Relaxed structures from a DFT study of the Σ53 (6-41)[11-2] symmetric tilt grain boundary in fcc Cu

They can include metastable forms and reference structures, such as a clean host or a free molecule. Learned potentials proposed many of the starting structures, and made any amorphous part.

One form of the boundary (Cu98), relaxed in r2SCAN:
98
Lattice="4.3793 0 0 -1.4598 10.6272 0 0 0 24.5998" pbc="T T T"
Cu 1.81 10.486 0.023
Cu 0.452 1.848 0.43
Cu 1.025 6.163 0.38
Cu 1.939 3.903 0.785
Cu 2.495 8.224 0.772
Cu -0.413 10.212 1.33
Cu 3.218 5.886 1.614
Cu 2.644 1.583 1.68
Cu -0.203 3.648 1.974
Cu 0.347 7.957 1.97
Cu 1.73 9.965 2.667
Cu 0.458 1.359 2.948
Cu 1.018 5.65 2.884
Cu 2.049 3.445 3.158
Cu 2.599 7.724 3.153
Cu -0.526 9.787 4.066
Cu 2.653 1.202 4.23
Cu 3.191 5.489 4.194
Cu -0.082 3.32 4.343
Cu 0.475 7.583 4.341
Cu 0.467 1.142 5.525
Cu 2.133 3.28 5.525
Cu 0.992 5.429 5.525
Cu 2.693 7.546 5.525
Cu 1.62 9.724 5.525
Cu -0.082 3.32 6.708
Cu 0.475 7.583 6.709
Cu 2.653 1.202 6.82
Cu 3.191 5.489 6.856
Cu -0.526 9.787 6.984
Cu 2.049 3.445 7.892
Cu 2.599 7.724 7.897
Cu 0.458 1.359 8.102
Cu 1.018 5.65 8.167
Cu 1.73 9.965 8.383
Cu -0.203 3.648 9.076
Cu 0.347 7.957 9.08
Cu 2.644 1.583 9.37
Cu 3.218 5.886 9.436
Cu -0.413 10.212 9.72
Cu 1.939 3.903 10.265
Cu 2.495 8.224 10.278
Cu 0.452 1.848 10.62
Cu 1.025 6.163 10.67
Cu 1.81 10.486 11.027
Cu -0.28 4.18 11.465
Cu 0.286 8.501 11.496
Cu 2.634 2.126 11.854
Cu 3.2 6.447 11.885
Cu 1.11 0.141 12.323
Cu 1.894 4.464 12.68
Cu 2.468 8.779 12.73
Cu 0.424 2.403 13.072
Cu 0.981 6.724 13.085
Cu 3.333 0.416 13.63
Cu -0.299 4.742 13.914
Cu 0.275 9.044 13.98
Cu 2.573 2.67 14.27
Cu 3.123 6.979 14.274
Cu 1.189 0.662 14.967
Cu 1.901 4.978 15.183
Cu 2.461 9.269 15.248
Cu 0.32 2.903 15.453
Cu 0.871 7.182 15.458
Cu 3.445 0.84 16.366
Cu -0.271 5.139 16.494
Cu 0.266 9.425 16.53
Cu 2.444 3.044 16.641
Cu 3.002 7.307 16.643
Cu 1.3 0.903 17.825
Cu 0.226 3.081 17.825
Cu 1.927 5.198 17.825
Cu 0.787 7.347 17.825
Cu 2.453 9.486 17.825
Cu 2.444 3.044 19.009
Cu 3.002 7.307 19.007
Cu 0.266 9.425 19.12
Cu -0.271 5.139 19.156
Cu 3.445 0.84 19.284
Cu 0.32 2.903 20.197
Cu 0.871 7.182 20.192
Cu 2.461 9.269 20.402
Cu 1.901 4.978 20.467
Cu 1.189 0.662 20.683
Cu 2.573 2.67 21.38
Cu 3.123 6.979 21.376
Cu -0.299 4.742 21.736
Cu 0.275 9.044 21.67
Cu 3.333 0.416 22.02
Cu 0.424 2.403 22.578
Cu 0.981 6.724 22.565
Cu 2.468 8.779 22.92
Cu 1.894 4.464 22.97
Cu 1.11 0.141 23.327
Cu 2.634 2.126 23.796
Cu 3.2 6.447 23.765
Cu -0.28 4.18 24.185
Cu 0.286 8.501 24.154

One form of the boundary (Cu94), relaxed in r2SCAN:
94
Lattice="4.3793 0 0 -1.4598 10.6272 0 0 0 23.6235" pbc="T T T"
Cu 1.149 6.777 0.127
Cu 0.316 2.429 0.609
Cu 2.579 8.765 0.684
Cu 1.783 4.463 1.025
Cu 1.099 0.148 1.215
Cu 3.327 6.474 1.403
Cu 2.517 2.145 1.801
Cu 0.402 8.482 1.883
Cu -0.408 4.153 2.281
Cu 1.82 10.479 2.469
Cu 1.137 6.164 2.658
Cu 0.34 1.862 3
Cu 2.604 8.198 3.075
Cu 1.77 3.85 3.557
Cu -0.379 10.183 3.725
Cu 3.329 5.857 3.909
Cu 2.556 1.582 4.195
Cu 0.44 7.919 4.255
Cu -0.449 3.571 4.871
Cu 1.791 9.903 5.007
Cu 1.142 5.579 5.169
Cu 0.415 1.315 5.376
Cu 2.677 7.661 5.42
Cu 1.68 3.351 6.261
Cu -0.434 9.684 6.345
Cu 3.333 5.373 6.45
Cu 2.657 1.122 6.561
Cu 0.541 7.474 6.584
Cu 0.49 1.049 7.748
Cu 3.818 3.257 7.748
Cu 1.143 5.293 7.748
Cu 2.754 7.404 7.748
Cu 1.729 9.594 7.748
Cu 2.657 1.122 8.935
Cu 0.541 7.474 8.912
Cu 3.333 5.373 9.045
Cu 1.68 3.351 9.235
Cu -0.434 9.684 9.151
Cu 0.415 1.315 10.12
Cu 2.677 7.661 10.076
Cu 1.142 5.579 10.326
Cu 1.791 9.903 10.489
Cu -0.449 3.571 10.625
Cu 0.44 7.919 11.24
Cu 2.556 1.582 11.301
Cu 3.329 5.857 11.587
Cu -0.379 10.183 11.771
Cu 1.77 3.85 11.939
Cu 2.604 8.198 12.42
Cu 0.34 1.862 12.496
Cu 1.137 6.164 12.837
Cu 1.82 10.479 13.027
Cu -0.408 4.153 13.215
Cu 0.402 8.482 13.613
Cu 2.517 2.145 13.694
Cu 3.327 6.474 14.093
Cu 1.099 0.148 14.28
Cu 1.783 4.463 14.47
Cu 2.579 8.765 14.812
Cu 0.316 2.429 14.887
Cu 1.149 6.777 15.369
Cu 3.299 0.444 15.537
Cu -0.41 4.771 15.721
Cu 0.363 9.046 16.007
Cu 2.479 2.709 16.067
Cu 3.369 7.056 16.682
Cu 1.129 0.724 16.819
Cu 1.778 5.048 16.981
Cu 0.242 2.966 17.232
Cu 2.505 9.312 17.187
Cu 1.239 7.276 18.073
Cu 3.353 0.943 18.157
Cu -0.413 5.254 18.262
Cu 2.379 3.153 18.396
Cu 0.262 9.505 18.373
Cu 1.191 1.033 19.56
Cu 0.165 3.223 19.56
Cu 1.777 5.334 19.56
Cu -0.899 7.37 19.56
Cu 2.429 9.579 19.56
Cu 2.379 3.153 20.724
Cu 0.262 9.505 20.746
Cu -0.413 5.254 20.857
Cu 3.353 0.943 20.962
Cu 1.239 7.276 21.046
Cu 0.242 2.966 21.887
Cu 2.505 9.312 21.932
Cu 1.778 5.048 22.138
Cu 1.129 0.724 22.3
Cu 3.369 7.056 22.437
Cu 2.479 2.709 23.052
Cu 0.363 9.046 23.112
Cu -0.41 4.771 23.399
Cu 3.299 0.444 23.582

One form of the boundary (Cu94), relaxed in r2SCAN:
94
Lattice="4.3793 0 0 -1.4598 10.6272 0 0 0 23.6233" pbc="T T T"
Cu 1.783 4.308 0.049
Cu 1.095 0 0.239
Cu 3.326 6.319 0.429
Cu 2.523 2.003 0.797
Cu 0.407 8.34 0.877
Cu -0.412 4 1.312
Cu 1.816 10.331 1.492
Cu 1.138 6.009 1.68
Cu 0.351 1.722 1.996
Cu 2.615 8.057 2.064
Cu 1.758 3.706 2.605
Cu -0.387 10.039 2.758
Cu 3.33 5.712 2.934
Cu 2.578 1.444 3.183
Cu 0.462 7.785 3.236
Cu 3.903 3.45 3.95
Cu 1.775 9.783 4.064
Cu 1.143 5.464 4.204
Cu 0.443 1.206 4.363
Cu 2.705 7.556 4.398
Cu 1.644 3.283 5.397
Cu -0.453 9.619 5.439
Cu 3.332 5.315 5.494
Cu 2.675 1.07 5.552
Cu 0.559 7.423 5.564
Cu 0.486 1.07 6.737
Cu 2.748 7.423 6.726
Cu 1.143 5.315 6.795
Cu 3.834 3.283 6.892
Cu 1.737 9.619 6.851
Cu 2.633 1.206 7.926
Cu 0.516 7.556 7.892
Cu 3.332 5.464 8.085
Cu -0.415 9.783 8.225
Cu 1.714 3.45 8.339
Cu 0.389 1.444 9.106
Cu 2.651 7.785 9.053
Cu 1.141 5.712 9.356
Cu 1.802 10.039 9.531
Cu -0.432 3.706 9.685
Cu 0.425 8.057 10.226
Cu 2.541 1.722 10.294
Cu 3.327 6.009 10.609
Cu -0.374 10.331 10.797
Cu 1.778 4 10.977
Cu 2.597 8.34 11.412
Cu 0.333 2.003 11.492
Cu 1.136 6.319 11.861
Cu 3.284 0 12.05
Cu -0.407 4.308 12.24
Cu 0.397 8.624 12.609
Cu 2.512 2.288 12.689
Cu 3.331 6.627 13.124
Cu 1.104 0.296 13.304
Cu 1.782 4.618 13.492
Cu 2.568 8.906 13.807
Cu 0.305 2.57 13.875
Cu 1.161 6.921 14.416
Cu 3.307 0.589 14.57
Cu -0.411 4.915 14.745
Cu 2.458 2.842 15.048
Cu 0.341 9.184 14.995
Cu -0.984 7.177 15.762
Cu 1.145 0.844 15.876
Cu 1.777 5.163 16.016
Cu 0.214 3.071 16.209
Cu 2.476 9.421 16.175
Cu 1.275 7.344 17.209
Cu 3.372 1.008 17.25
Cu -0.413 5.312 17.306
Cu 2.361 3.204 17.375
Cu 0.244 9.557 17.364
Cu 0.171 3.204 18.537
Cu 2.434 9.557 18.549
Cu 1.777 5.312 18.607
Cu 1.182 1.008 18.662
Cu -0.914 7.344 18.704
Cu 2.404 3.071 19.703
Cu 0.287 9.421 19.738
Cu -0.413 5.163 19.897
Cu 3.334 0.844 20.037
Cu 1.206 7.177 20.151
Cu 0.268 2.842 20.865
Cu 2.531 9.184 20.918
Cu 1.779 4.915 21.167
Cu 1.117 0.589 21.343
Cu 3.351 6.921 21.496
Cu 2.495 2.57 22.037
Cu 0.379 8.906 22.105
Cu -0.408 4.618 22.42
Cu 3.293 0.296 22.609
Cu 1.142 6.627 22.789
Cu 0.322 2.288 23.224
Cu 2.586 8.624 23.304

The cleaved cell (Cu98), relaxed in r2SCAN:
98
Lattice="4.3793 0 0 -1.4598 10.6272 0 0 0 37.5998" pbc="T T F"
Cu 0.372 5.585 6.801
Cu 1.108 9.893 7.044
Cu 3.3 3.608 7.229
Cu -0.329 7.892 7.44
Cu 1.867 1.575 7.67
Cu 2.574 5.9 7.857
Cu -1.068 10.204 8.099
Cu 1.13 3.858 8.335
Cu 1.872 8.175 8.579
Cu 4.052 1.864 8.802
Cu 0.404 6.196 9.124
Cu 1.136 10.508 9.362
Cu 3.313 4.182 9.612
Cu -0.34 8.502 9.854
Cu 1.846 2.184 10.085
Cu 2.581 6.49 10.337
Cu 0.389 0.177 10.579
Cu 1.117 4.482 10.821
Cu 1.845 8.792 11.066
Cu 4.034 2.471 11.302
Cu 0.386 6.787 11.563
Cu 2.573 0.471 11.8
Cu 3.302 4.781 12.057
Cu -0.35 9.093 12.304
Cu 1.84 2.775 12.542
Cu 2.569 7.086 12.792
Cu 0.379 0.77 13.04
Cu 1.109 5.079 13.279
Cu 1.835 9.391 13.527
Cu -0.351 3.072 13.767
Cu 0.376 7.385 14.019
Cu 2.565 1.068 14.26
Cu 3.295 5.38 14.514
Cu -0.358 9.691 14.76
Cu 1.836 3.375 14.999
Cu 2.563 7.687 15.246
Cu 0.373 1.371 15.494
Cu 1.103 5.681 15.735
Cu 1.83 9.994 15.985
Cu -0.356 3.676 16.227
Cu 0.37 7.989 16.476
Cu 2.561 1.673 16.72
Cu 3.289 5.985 16.97
Cu -0.362 10.296 17.218
Cu 1.83 3.979 17.458
Cu 2.556 8.291 17.705
Cu 0.369 1.976 17.954
Cu 1.095 6.284 18.192
Cu 1.823 10.599 18.446
Cu -0.363 4.28 18.685
Cu 0.361 8.593 18.934
Cu 2.555 2.277 19.182
Cu 3.28 6.588 19.427
Cu 1.089 0.274 19.68
Cu 1.822 4.581 19.919
Cu 2.546 8.897 20.163
Cu 0.362 2.579 20.415
Cu 1.086 6.888 20.647
Cu 3.275 0.576 20.908
Cu -0.37 4.882 21.145
Cu 0.352 9.197 21.393
Cu 2.551 2.879 21.646
Cu 3.271 7.192 21.88
Cu 1.083 0.879 22.143
Cu 1.817 5.184 22.371
Cu 2.537 9.501 22.622
Cu 0.36 3.18 22.876
Cu 1.078 7.489 23.098
Cu 3.272 1.178 23.375
Cu -0.376 5.484 23.599
Cu 0.342 9.801 23.847
Cu 2.547 3.481 24.103
Cu 3.263 7.791 24.33
Cu 1.081 1.48 24.611
Cu 1.807 5.779 24.819
Cu 2.531 10.096 25.084
Cu 0.353 3.775 25.338
Cu 1.067 8.087 25.543
Cu 3.269 1.783 25.844
Cu -0.394 6.075 26.044
Cu 0.34 10.401 26.306
Cu 2.528 4.066 26.57
Cu -1.124 8.382 26.781
Cu 1.084 2.081 27.115
Cu 1.782 6.371 27.258
Cu 3.998 0.083 27.526
Cu 0.329 4.34 27.788
Cu 1.071 8.674 27.98
Cu 3.266 2.388 28.326
Cu -0.418 6.678 28.47
Cu 1.81 0.388 28.779
Cu 2.507 4.667 28.996
Cu -1.112 9.002 29.246
Cu 1.82 6.963 29.746
Cu 3.992 0.607 29.877
Cu 0.313 5.041 30.089
Cu 1.091 9.264 30.36
Cu -0.359 7.311 30.799

The cleaved cell (Cu98), relaxed in r2SCAN under constraints:
98
Lattice="4.3793 0 0 -1.4598 10.6272 0 0 0 37.5998" pbc="T T F"
Cu 4.04 2.379 6.964
Cu 0.359 6.68 7.148
Cu 2.565 0.408 7.376
Cu 3.312 4.679 7.558
Cu -0.342 8.992 7.793
Cu 1.86 2.687 8.024
Cu 2.56 6.99 8.202
Cu 0.397 0.646 8.488
Cu 1.132 4.957 8.69
Cu 1.842 9.279 8.93
Cu -0.312 2.991 9.289
Cu 0.378 7.292 9.465
Cu 2.585 0.974 9.764
Cu 3.297 5.28 9.956
Cu -0.364 9.597 10.212
Cu 1.869 3.279 10.51
Cu 2.542 7.585 10.675
Cu 0.396 1.273 10.977
Cu 1.096 5.56 11.156
Cu 1.825 9.889 11.432
Cu -0.32 3.571 11.746
Cu 0.335 7.877 11.894
Cu 2.594 1.569 12.217
Cu 3.267 5.852 12.367
Cu -0.363 10.193 12.673
Cu 1.875 3.863 13.002
Cu 2.505 8.185 13.117
Cu 0.418 1.86 13.451
Cu 1.052 6.141 13.567
Cu 1.831 10.488 13.917
Cu -0.31 4.159 14.243
Cu 0.299 8.479 14.34
Cu 2.634 2.126 14.7
Cu 3.2 6.447 14.731
Cu 1.11 0.141 15.169
Cu 1.894 4.464 15.526
Cu 2.468 8.779 15.576
Cu 0.424 2.403 15.918
Cu 0.981 6.724 15.93
Cu 3.333 0.416 16.476
Cu -0.299 4.742 16.76
Cu 0.275 9.044 16.826
Cu 2.573 2.67 17.116
Cu 3.123 6.979 17.12
Cu 1.189 0.662 17.813
Cu 1.901 4.978 18.029
Cu 2.461 9.269 18.094
Cu 0.32 2.903 18.299
Cu 0.871 7.182 18.304
Cu 3.445 0.84 19.212
Cu -0.271 5.139 19.34
Cu 0.266 9.425 19.376
Cu 2.444 3.044 19.486
Cu 3.002 7.307 19.488
Cu 1.3 0.903 20.671
Cu 0.226 3.081 20.671
Cu 1.927 5.198 20.671
Cu 0.787 7.347 20.671
Cu 2.453 9.486 20.671
Cu 2.444 3.044 21.855
Cu 3.002 7.307 21.853
Cu -0.271 5.139 22.002
Cu 0.266 9.425 21.965
Cu 3.445 0.84 22.13
Cu 0.32 2.903 23.043
Cu 0.871 7.182 23.038
Cu 2.461 9.269 23.248
Cu 1.901 4.978 23.312
Cu 1.189 0.662 23.529
Cu 2.573 2.67 24.226
Cu 3.123 6.979 24.222
Cu 0.275 9.044 24.516
Cu -0.299 4.742 24.582
Cu 3.333 0.416 24.866
Cu 0.424 2.403 25.424
Cu 0.981 6.724 25.411
Cu 1.894 4.464 25.816
Cu 2.468 8.779 25.766
Cu 1.11 0.141 26.173
Cu 2.634 2.126 26.642
Cu 3.2 6.447 26.611
Cu 0.296 8.487 27.004
Cu -0.297 4.171 27.08
Cu 1.831 10.493 27.413
Cu 1.041 6.167 27.777
Cu 0.434 1.862 27.863
Cu 2.511 8.2 28.221
Cu 1.906 3.893 28.297
Cu -0.354 10.192 28.709
Cu 3.275 5.846 29.039
Cu 2.616 1.553 29.135
Cu 0.313 7.908 29.491
Cu -0.29 3.586 29.566
Cu 1.837 9.915 29.861
Cu 1.082 5.584 30.146
Cu 0.406 1.325 30.261
Cu 2.488 7.597 30.541
Cu 1.893 3.31 30.636

The cleaved cell (Cu98), relaxed in r2SCAN under constraints:
98
Lattice="4.3793 0 0 -1.4598 10.6272 0 0 0 37.5998" pbc="T T F"
Cu 0.354 6.675 6.533
Cu 2.555 0.368 6.792
Cu 3.304 4.687 6.965
Cu -0.352 8.994 7.17
Cu 1.876 2.667 7.441
Cu 2.556 6.99 7.58
Cu 0.382 0.678 7.85
Cu 1.132 4.945 8.066
Cu 1.85 9.271 8.314
Cu -0.315 2.962 8.575
Cu 0.379 7.291 8.844
Cu 2.596 0.978 9.122
Cu 3.31 5.265 9.334
Cu -0.363 9.602 9.587
Cu 1.865 3.277 9.868
Cu 2.547 7.581 10.05
Cu 0.396 1.277 10.343
Cu 1.106 5.56 10.533
Cu 1.824 9.892 10.804
Cu -0.319 3.565 11.096
Cu 0.339 7.879 11.269
Cu 2.592 1.569 11.578
Cu 3.275 5.85 11.74
Cu -0.365 10.195 12.047
Cu 1.875 3.861 12.364
Cu 2.506 8.185 12.49
Cu 0.416 1.862 12.821
Cu 1.056 6.14 12.942
Cu 1.83 10.488 13.288
Cu -0.311 4.157 13.606
Cu 0.299 8.478 13.712
Cu 2.634 2.126 14.072
Cu 3.2 6.447 14.103
Cu 1.11 0.141 14.541
Cu 1.894 4.464 14.897
Cu 2.468 8.779 14.947
Cu 0.424 2.403 15.289
Cu 0.981 6.724 15.302
Cu 3.333 0.416 15.847
Cu -0.299 4.742 16.131
Cu 0.275 9.044 16.198
Cu 2.573 2.67 16.488
Cu 3.123 6.979 16.491
Cu 1.189 0.662 17.184
Cu 1.901 4.978 17.401
Cu 2.461 9.269 17.466
Cu 0.32 2.903 17.671
Cu 0.871 7.182 17.676
Cu 3.445 0.84 18.584
Cu -0.271 5.139 18.711
Cu 0.266 9.425 18.748
Cu 2.444 3.044 18.858
Cu 3.002 7.307 18.86
Cu 1.3 0.903 20.042
Cu 0.226 3.081 20.042
Cu 1.927 5.198 20.042
Cu 0.787 7.347 20.042
Cu 2.453 9.486 20.042
Cu 2.444 3.044 21.227
Cu 3.002 7.307 21.225
Cu 0.266 9.425 21.337
Cu -0.271 5.139 21.374
Cu 3.445 0.84 21.501
Cu 0.32 2.903 22.414
Cu 0.871 7.182 22.409
Cu 2.461 9.269 22.619
Cu 1.901 4.978 22.684
Cu 1.189 0.662 22.901
Cu 2.573 2.67 23.597
Cu 3.123 6.979 23.594
Cu 0.275 9.044 23.887
Cu -0.299 4.742 23.954
Cu 3.333 0.416 24.238
Cu 0.424 2.403 24.796
Cu 0.981 6.724 24.783
Cu 2.468 8.779 25.138
Cu 1.894 4.464 25.188
Cu 1.11 0.141 25.544
Cu 2.634 2.126 26.013
Cu 3.2 6.447 25.982
Cu -0.283 4.182 26.415
Cu 0.29 8.496 26.391
Cu 1.827 10.491 26.792
Cu 0.443 1.847 27.228
Cu 1.024 6.169 27.196
Cu 1.927 3.899 27.626
Cu 2.505 8.21 27.609
Cu -0.362 10.229 28.128
Cu 3.231 5.872 28.435
Cu 2.611 1.568 28.5
Cu -0.247 3.618 28.782
Cu 0.301 7.927 28.883
Cu 1.843 9.946 29.25
Cu 1.023 5.58 29.628
Cu 0.393 1.452 29.707
Cu 2.462 7.611 29.934
Cu 2.034 3.371 30.05
Cu -0.114 3.699 31.067
